Relaxed point defects in Mg2CuAlS4 (Pmn21)

Each is one defect in a periodic cell, named by the atoms that it adds and removes. Nearby atoms may have rearranged, and its site needn't be the most stable one. Unless it was free, the lattice is the bulk crystal's, which may come from another functional.

Al in place of one Cu atom (Al9Cu7Mg16S32, charge +2), loosely relaxed in r2SCAN:
64
Lattice="7.7384 6.6992 -6.3291 7.7384 -6.6992 -6.3291 -7.7384 6.6992 -6.3291" pbc="T T T"
S 7.741 5.728 -16.67
Mg 5.818 4.535 -15.815
Mg 9.665 4.534 -15.816
S 7.742 1.044 -13.591
S 3.881 0.975 -13.498
S 11.601 0.975 -13.499
S 3.856 7.669 -13.507
S 5.729 4.516 -13.359
S 9.753 4.516 -13.361
S 1.895 4.563 -13.356
S 1.972 11.25 -13.376
Cu 7.741 5.604 -12.668
Cu 0.002 12.329 -12.65
Mg 1.94 2.101 -12.63
Mg 5.805 2.169 -12.636
Mg 9.678 2.169 -12.635
Al 3.908 5.615 -12.633
Mg 2.01 8.951 -12.624
S 3.866 -1.055 -10.409
S 11.616 -1.054 -10.409
S 3.85 5.642 -10.399
S 0.003 5.735 -10.4
S 7.741 5.728 -10.357
S 7.741 -0.978 -10.319
S -1.886 2.161 -10.2
S 1.89 2.162 -10.199
S 5.851 2.168 -10.17
S 9.63 2.166 -10.169
S -1.902 8.872 -10.195
S 1.908 8.871 -10.194
Mg 5.801 -2.21 -9.585
Mg 9.681 -2.21 -9.585
Al 7.74 1.121 -9.555
Al 0.002 1.109 -9.491
Cu 3.87 1.08 -9.497
Cu 11.611 1.079 -9.497
Mg -1.968 4.468 -9.453
Mg 1.973 4.469 -9.454
Mg 5.822 4.535 -9.498
Mg 9.66 4.534 -9.499
Cu -3.87 7.779 -9.478
Cu 3.874 7.779 -9.477
Al 0.002 7.909 -9.5
S 7.742 -5.637 -7.259
S 0.003 1.043 -7.243
S 3.887 0.969 -7.178
S 7.742 1.032 -7.196
S 5.849 -2.137 -7.026
S -1.97 4.531 -7.023
S 1.974 4.531 -7.023
S 5.771 4.551 -7.047
Mg 5.805 -4.6 -6.302
Al 3.836 -1.085 -6.304
Al 7.741 -1.059 -6.346
Mg -1.93 2.171 -6.333
Mg 1.936 2.171 -6.332
Mg 5.735 2.25 -6.296
Al -3.869 5.578 -6.338
Cu 0.002 5.61 -6.326
Al 3.874 5.578 -6.339
S 3.894 -1.058 -4.07
S -1.898 2.149 -3.877
S 1.901 2.148 -3.876
Al 0.001 1.115 -3.188

Al in place of one Cu atom (Al9Cu7Mg16S32, charge +1, atomic moments summing to 0.4 μB), loosely relaxed in r2SCAN:
64
Lattice="7.7384 6.6992 -6.3291 7.7384 -6.6992 -6.3291 -7.7384 6.6992 -6.3291" pbc="T T T"
S 7.741 5.751 -16.669
Mg 5.831 4.526 -15.817
Mg 9.651 4.526 -15.817
Cu 3.881 7.781 -15.819
S 7.741 1.053 -13.568
S 3.862 0.98 -13.488
S 11.619 0.981 -13.487
S 3.912 7.694 -13.5
S 5.86 4.518 -13.361
S 9.622 4.52 -13.362
S 2.187 4.563 -13.406
S 1.965 11.21 -13.358
Mg 1.933 2.192 -12.656
Cu 0.002 12.329 -12.654
Mg 5.801 2.173 -12.629
Mg 9.681 2.175 -12.629
Al 4.049 5.624 -12.648
Cu 7.741 5.673 -12.632
Mg 1.981 8.87 -12.637
S 3.846 -1.049 -10.419
S 11.636 -1.05 -10.419
S 3.903 5.643 -10.401
S 0.003 5.752 -10.39
S 7.741 -1.006 -10.309
S 7.741 5.745 -10.326
S 9.616 2.15 -10.157
S -1.889 2.181 -10.213
S 1.894 2.181 -10.212
S 5.866 2.151 -10.157
S -1.899 8.865 -10.196
S 1.903 8.864 -10.195
Mg 5.768 -2.199 -9.553
Mg 9.715 -2.199 -9.553
Al 0.002 1.141 -9.503
Cu 3.862 1.083 -9.49
Al 7.741 1.082 -9.502
Mg -1.964 4.507 -9.497
Mg 1.97 4.506 -9.496
Mg 5.837 4.518 -9.476
Mg 9.646 4.518 -9.476
Cu -3.878 7.778 -9.472
Cu 3.882 7.778 -9.471
Al 0.002 7.885 -9.485
S 7.742 -5.627 -7.248
S 7.742 0.88 -7.17
S 3.831 0.994 -7.171
S 0.003 1.092 -7.249
S 5.558 -2.136 -7.077
S -1.979 4.564 -7.051
S 1.982 4.565 -7.05
S 5.778 4.51 -7.029
Al 7.741 -1.377 -6.394
Mg 5.812 -4.508 -6.327
Al 3.695 -1.076 -6.319
Mg -1.917 2.227 -6.33
Mg 1.923 2.227 -6.33
Mg 5.763 2.17 -6.309
Al -3.885 5.58 -6.343
Cu 0.001 5.615 -6.322
Al 3.89 5.579 -6.344
S 3.841 -1.056 -4.072
S -1.892 2.164 -3.877
S 1.897 2.163 -3.877
Al 0.002 1.135 -3.172

Al in place of one Mg atom (Al21Cu20Mg39S80, charge +1), relaxed in r2SCAN:
160
Lattice="-15.4768 0 0 -7.7384 -6.6992 12.6583 -7.7384 13.3985 6.3291" pbc="T T T"
S -11.626 -1.057 2.262
S -3.875 -1.058 2.253
S -15.49 -0.977 2.317
S -7.749 -0.966 2.326
S -13.59 2.152 2.292
S -17.38 2.174 2.451
S -9.632 2.174 2.457
S -5.853 2.168 2.456
Al -15.511 1.11 3.121
Cu -11.602 1.092 3.151
Al -7.737 1.124 3.165
Cu -3.881 1.082 3.18
Mg -17.412 4.528 3.181
Mg -13.549 4.523 3.159
Mg -9.644 4.518 3.191
Mg -5.812 4.517 3.173
S -15.448 1.089 5.368
S -7.74 1.068 5.421
S -15.487 7.774 5.416
S -7.744 7.766 5.413
S -19.342 0.969 5.495
S -11.622 0.98 5.462
S -19.348 7.675 5.491
S -11.61 7.673 5.489
S -17.453 -2.159 5.629
S -13.509 -2.167 5.621
S -9.724 -2.164 5.63
S -5.765 -2.159 5.622
S -17.457 4.534 5.625
S -13.498 4.525 5.601
S -9.715 4.533 5.634
S -5.76 4.539 5.625
S -21.262 11.243 5.612
S -13.498 11.238 5.624
S -17.492 11.291 5.617
S -9.701 11.26 5.615
Al -19.35 -1.125 6.326
Cu -15.476 -1.055 6.319
Al -11.619 -1.12 6.311
Cu -7.743 -1.077 6.335
Mg -17.411 2.184 6.324
Mg -9.687 2.183 6.335
Mg -5.794 2.191 6.335
Al -19.347 5.579 6.332
Cu -15.476 5.621 6.326
Al -11.607 5.577 6.322
Cu -7.737 5.625 6.338
Mg -21.28 8.875 6.333
Mg -17.429 8.91 6.325
Mg -13.538 8.884 6.336
Mg -9.681 8.894 6.328
Al -19.396 12.266 6.347
Cu -15.48 12.318 6.34
Al -11.606 12.275 6.326
Cu -7.733 12.343 6.337
Mg -13.526 2.192 6.355
S -19.352 -1.068 8.592
S -15.478 -0.952 8.638
S -11.614 -1.05 8.569
S -19.348 5.64 8.589
S -11.619 5.635 8.58
S -15.479 5.733 8.646
S -7.738 -0.968 8.659
S -7.743 5.734 8.656
S -17.38 -4.537 8.804
S -13.591 -4.533 8.794
S -9.614 -4.534 8.819
S -5.83 -4.524 8.763
S -21.323 2.167 8.791
S -17.374 2.165 8.782
S -13.587 2.176 8.797
S -9.626 2.164 8.793
S -21.327 8.863 8.785
S -17.374 8.875 8.778
S -13.591 8.869 8.792
S -9.635 8.866 8.782
Mg -21.296 -2.188 9.471
Mg -17.393 -2.178 9.478
Mg -13.555 -2.175 9.486
Mg -9.677 -2.169 9.485
Cu -19.349 1.082 9.501
Al -15.481 1.135 9.491
Cu -11.608 1.089 9.503
Al -7.734 1.129 9.494
Mg -21.292 4.52 9.498
Mg -17.403 4.517 9.498
Mg -13.558 4.526 9.514
Mg -9.671 4.52 9.498
Al -23.221 7.825 9.491
Cu -19.345 7.786 9.506
Al -15.485 7.827 9.483
Cu -11.611 7.782 9.5
Mg -21.303 11.197 9.507
Mg -17.404 11.212 9.504
Mg -13.558 11.217 9.495
Mg -9.686 11.202 9.505
S -15.485 1.061 11.747
S -15.486 7.761 11.746
S -11.593 -5.726 11.821
S -15.493 -5.636 11.753
S -7.631 -5.555 11.8
S -19.379 0.907 11.816
S -23.203 1.016 11.755
S -11.608 0.966 11.818
S -19.344 7.667 11.824
S -11.599 7.664 11.818
S -23.217 7.764 11.751
S -19.455 -5.653 11.871
S -17.441 -2.171 11.942
S -13.497 -2.168 11.942
S -9.723 -2.168 11.94
S -21.232 -2.314 11.993
S -25.194 4.525 11.959
S -21.238 4.523 11.955
S -17.458 4.522 11.96
S -13.502 4.542 11.975
Mg -13.531 8.884 12.621
Al -21.274 -4.516 12.652
Mg -17.406 -4.494 12.675
Mg -13.536 -4.514 12.66
Mg -9.696 -4.491 12.671
Al -19.312 -1.161 12.682
Cu -23.223 -1.125 12.673
Cu -15.464 -1.075 12.666
Al -11.616 -1.123 12.658
Mg -25.149 2.17 12.66
Mg -21.279 2.178 12.663
Mg -17.442 2.163 12.651
Mg -13.537 2.184 12.658
Cu -23.215 5.616 12.663
Al -19.348 5.57 12.654
Cu -15.486 5.623 12.683
Al -11.604 5.576 12.664
Mg -25.157 8.886 12.667
Mg -21.273 8.878 12.664
Mg -17.423 8.882 12.671
S -19.337 -1.075 14.924
S -11.609 -1.061 14.914
S -19.35 5.643 14.913
S -27.086 5.655 14.932
S -23.213 -0.979 14.984
S -15.475 -0.966 14.981
S -23.214 5.733 14.983
S -15.477 5.753 15.016
S -25.105 2.166 15.118
S -21.324 2.161 15.116
S -17.374 2.166 15.108
S -13.584 2.163 15.114
Cu -27.083 1.085 15.834
Al -23.215 1.127 15.819
Cu -19.346 1.086 15.834
Al -15.48 1.13 15.814
Mg -25.141 4.516 15.815
Mg -21.288 4.513 15.823
Mg -17.415 4.514 15.817
Mg -13.547 4.505 15.807
Cu -27.1 7.799 15.847
Al -23.218 7.823 15.822
Cu -19.349 7.784 15.833
Al -15.444 7.853 15.799

One Cu vacancy (Al20Cu19Mg40S80, charge -1), relaxed in r2SCAN:
159
Lattice="-15.4768 0 0 -7.7384 -6.6992 12.6583 -7.7384 13.3985 6.3291" pbc="T T T"
S -11.606 -1.072 2.259
S -3.871 -1.072 2.259
S -15.477 -0.966 2.331
S -7.739 -0.976 2.329
S -17.371 2.168 2.464
S -13.583 2.168 2.464
S -9.631 2.159 2.456
S -5.847 2.159 2.457
Mg -17.373 4.551 3.13
Mg -13.58 4.551 3.13
Al -15.477 1.139 3.157
Cu -11.612 1.081 3.175
Al -7.739 1.123 3.158
Cu -3.865 1.081 3.175
Mg -9.668 4.511 3.169
Mg -5.809 4.512 3.169
S -15.476 1.06 5.419
S -7.738 1.057 5.414
S -15.476 7.77 5.437
S -7.738 7.759 5.43
S -19.347 0.961 5.492
S -11.605 0.962 5.492
S -19.349 7.659 5.495
S -11.603 7.659 5.495
S -17.455 -2.174 5.624
S -13.498 -2.174 5.624
S -9.716 -2.168 5.625
S -5.76 -2.168 5.625
S -17.46 4.533 5.614
S -13.494 4.533 5.614
S -9.713 4.526 5.626
S -5.764 4.526 5.626
S -21.236 11.225 5.63
S -17.455 11.221 5.626
S -13.497 11.221 5.625
S -9.716 11.225 5.63
Al -19.346 -1.13 6.333
Cu -15.477 -1.083 6.336
Al -11.607 -1.13 6.334
Mg -17.419 2.189 6.323
Mg -13.533 2.189 6.323
Mg -9.679 2.176 6.341
Mg -5.797 2.176 6.34
Al -19.345 5.562 6.326
Cu -15.477 5.615 6.332
Al -11.609 5.562 6.326
Cu -7.739 5.613 6.345
Mg -21.269 8.877 6.336
Mg -17.42 8.874 6.333
Mg -13.533 8.874 6.332
Mg -9.683 8.877 6.336
Al -19.341 12.265 6.329
Cu -15.476 12.306 6.339
Al -11.611 12.265 6.328
Cu -7.738 12.321 6.339
Cu -7.738 -1.082 6.357
S -19.342 -1.066 8.583
S -11.611 -1.066 8.584
S -19.348 5.633 8.588
S -11.606 5.633 8.588
S -15.477 -0.968 8.656
S -7.739 -0.966 8.665
S -15.477 5.727 8.658
S -7.739 5.725 8.665
S -17.368 -4.534 8.791
S -13.587 -4.534 8.791
S -9.629 -4.526 8.79
S -5.849 -4.526 8.79
S -21.319 2.167 8.781
S -17.365 2.166 8.78
S -13.588 2.167 8.78
S -9.634 2.166 8.782
S -21.327 8.863 8.792
S -17.371 8.86 8.791
S -13.584 8.861 8.79
S -9.628 8.863 8.792
Mg -21.29 -2.169 9.548
Mg -17.405 -2.183 9.513
Mg -13.548 -2.182 9.513
Mg -9.664 -2.169 9.549
Cu -19.345 1.082 9.509
Al -15.476 1.127 9.49
Cu -11.609 1.083 9.51
Al -7.738 1.132 9.527
Mg -21.287 4.499 9.51
Mg -17.405 4.51 9.5
Mg -13.549 4.51 9.5
Mg -9.667 4.499 9.51
Al -23.216 7.818 9.496
Cu -19.348 7.779 9.51
Al -15.477 7.822 9.49
Cu -11.607 7.779 9.51
Mg -21.292 11.215 9.5
Mg -17.403 11.208 9.505
Mg -13.551 11.208 9.504
Mg -9.662 11.215 9.501
S -15.476 -5.649 11.749
S -23.215 1.071 11.734
S -15.476 1.076 11.749
S -15.476 7.765 11.747
S -19.339 -5.747 11.824
S -11.613 -5.747 11.825
S -7.738 -5.636 11.755
S -19.331 0.96 11.824
S -11.621 0.96 11.824
S -19.342 7.665 11.828
S -11.611 7.664 11.828
S -23.214 7.754 11.753
S -21.15 -2.202 11.951
S -17.406 -2.165 11.961
S -13.546 -2.165 11.961
S -9.802 -2.202 11.952
S -25.202 4.517 11.962
S -21.228 4.516 11.962
S -17.451 4.534 11.957
S -13.502 4.534 11.957
Al -19.327 -1.153 12.644
Al -11.625 -1.153 12.644
Mg -21.26 -4.495 12.657
Mg -17.419 -4.512 12.655
Mg -13.533 -4.512 12.655
Mg -9.692 -4.495 12.657
Cu -15.476 -1.061 12.682
Mg -25.133 2.137 12.66
Mg -21.297 2.136 12.659
Mg -17.427 2.179 12.665
Mg -13.525 2.179 12.666
Cu -23.215 5.599 12.661
Al -19.349 5.565 12.658
Cu -15.477 5.623 12.673
Al -11.605 5.565 12.658
Mg -25.158 8.877 12.667
Mg -21.271 8.877 12.667
Mg -17.417 8.885 12.674
Mg -13.536 8.885 12.674
S -19.327 -1.065 14.914
S -11.626 -1.065 14.914
S -27.085 5.635 14.917
S -19.346 5.635 14.917
S -23.215 -0.952 14.967
S -15.477 -0.961 14.998
S -23.216 5.729 14.984
S -15.477 5.738 14.992
S -25.104 2.164 15.128
S -21.327 2.164 15.127
S -17.365 2.172 15.123
S -13.59 2.171 15.123
Cu -27.082 1.081 15.83
Al -23.215 1.083 15.821
Cu -19.348 1.081 15.83
Al -15.477 1.131 15.828
Mg -25.14 4.5 15.823
Mg -21.291 4.5 15.823
Mg -17.401 4.518 15.832
Mg -13.553 4.518 15.832
Cu -27.09 7.783 15.837
Al -23.216 7.822 15.821
Cu -19.342 7.784 15.837
Al -15.477 7.837 15.829
